Relaxed point defects in Si2As2H7 (P21/c)

Each is one defect in a periodic cell, named by the atoms that it adds and removes. Nearby atoms may have rearranged, and its site needn't be the most stable one. Unless it was free, the lattice is the bulk crystal's, which may come from another functional.

One Si vacancy (As16H56Si15), relaxed in r2SCAN:
87
Lattice="0.6837 8.3724 -5.0587 0.6837 -8.3724 -5.0587 -15.4481 0 -10.4005" pbc="T T T"
Si -13.509 -4.211 -17.16
Si -13.513 4.192 -17.167
H -11.868 0.798 -16.564
H -13.48 2.85 -16.525
H -13.712 5.2 -16.09
H -13.719 -3.252 -16.041
As -11.835 -0.491 -15.751
H -8.307 -1.352 -15.583
H -14.712 -7.751 -15.134
Si -8.355 0.021 -15.018
Si -13.866 0.103 -14.667
H -12.231 -4.984 -13.99
H -7.299 0.16 -13.982
As -10.432 0.55 -14.013
H -13.781 1.453 -14.046
H -12.197 3.461 -13.992
H -14.093 -0.879 -13.572
H -8.456 3.178 -13.612
As -12.142 -3.686 -13.197
H -10.391 -0.749 -13.216
As -12.14 4.733 -13.157
H -8.649 -2.789 -13.008
H -8.624 5.519 -13.048
Si -8.681 -4.186 -12.505
Si -8.68 4.139 -12.502
H -3.095 0.839 -12.375
H -4.914 -3.143 -11.832
As -10.737 -4.755 -11.477
H -7.597 -4.369 -11.504
As -3.004 -0.436 -11.545
H -6.167 -0.215 -11.507
H -14.149 2.793 -11.519
H -7.596 3.966 -11.499
As -10.742 3.635 -11.45
H -12.662 0.635 -11.269
H -8.761 0.981 -11.163
H -8.769 -7.376 -11.046
H -10.689 -3.474 -10.654
As -12.264 -0.673 -10.601
H -10.657 4.92 -10.635
Si -5.083 0.041 -10.524
H -8.737 -1.314 -10.421
Si -8.879 0.096 -9.977
H -5.175 1.442 -10.043
H -5.098 -6.918 -9.892
H -3.359 -4.808 -9.771
As -1.72 0.721 -9.795
H -3.369 3.557 -9.763
H -13.494 -0.65 -9.715
H -5.261 -0.875 -9.369
H -5.269 7.486 -9.321
As -3.302 -3.519 -8.96
H -1.629 -0.549 -8.959
H -7.78 0.424 -9.032
H -6.446 -3.886 -8.923
As -10.943 0.514 -8.904
H -6.448 4.494 -8.909
As -3.305 4.838 -8.942
H 0.128 -2.648 -8.844
H -9.118 3.265 -8.584
Si 0.157 -4.022 -8.271
H -10.784 -0.76 -8.084
Si -5.362 -4.057 -7.92
Si -5.366 4.299 -7.908
H -5.4 -5.444 -7.391
H -5.417 2.905 -7.4
As -1.906 -4.589 -7.234
H -3.75 0.841 -7.244
As -1.906 3.754 -7.226
H 0.049 0.979 -6.891
H -5.599 -3.112 -6.799
H -1.868 -3.31 -6.409
H -0.284 -1.34 -6.382
As -3.67 -0.443 -6.429
H -6.807 -0.104 -6.378
H -1.846 5.036 -6.406
H -0.153 7.183 -6.079
Si -0.204 0.019 -5.78
Si -0.31 -8.13 -5.715
Si -5.725 0.072 -5.374
As -2.246 0.637 -4.732
H -0.306 -5.06 -4.312
H -0.318 3.399 -4.34
H -0.585 -2.72 -3.854
H -2.213 -0.635 -3.893
Si -0.532 -4.068 -3.224
H -0.816 1.063 -1.881
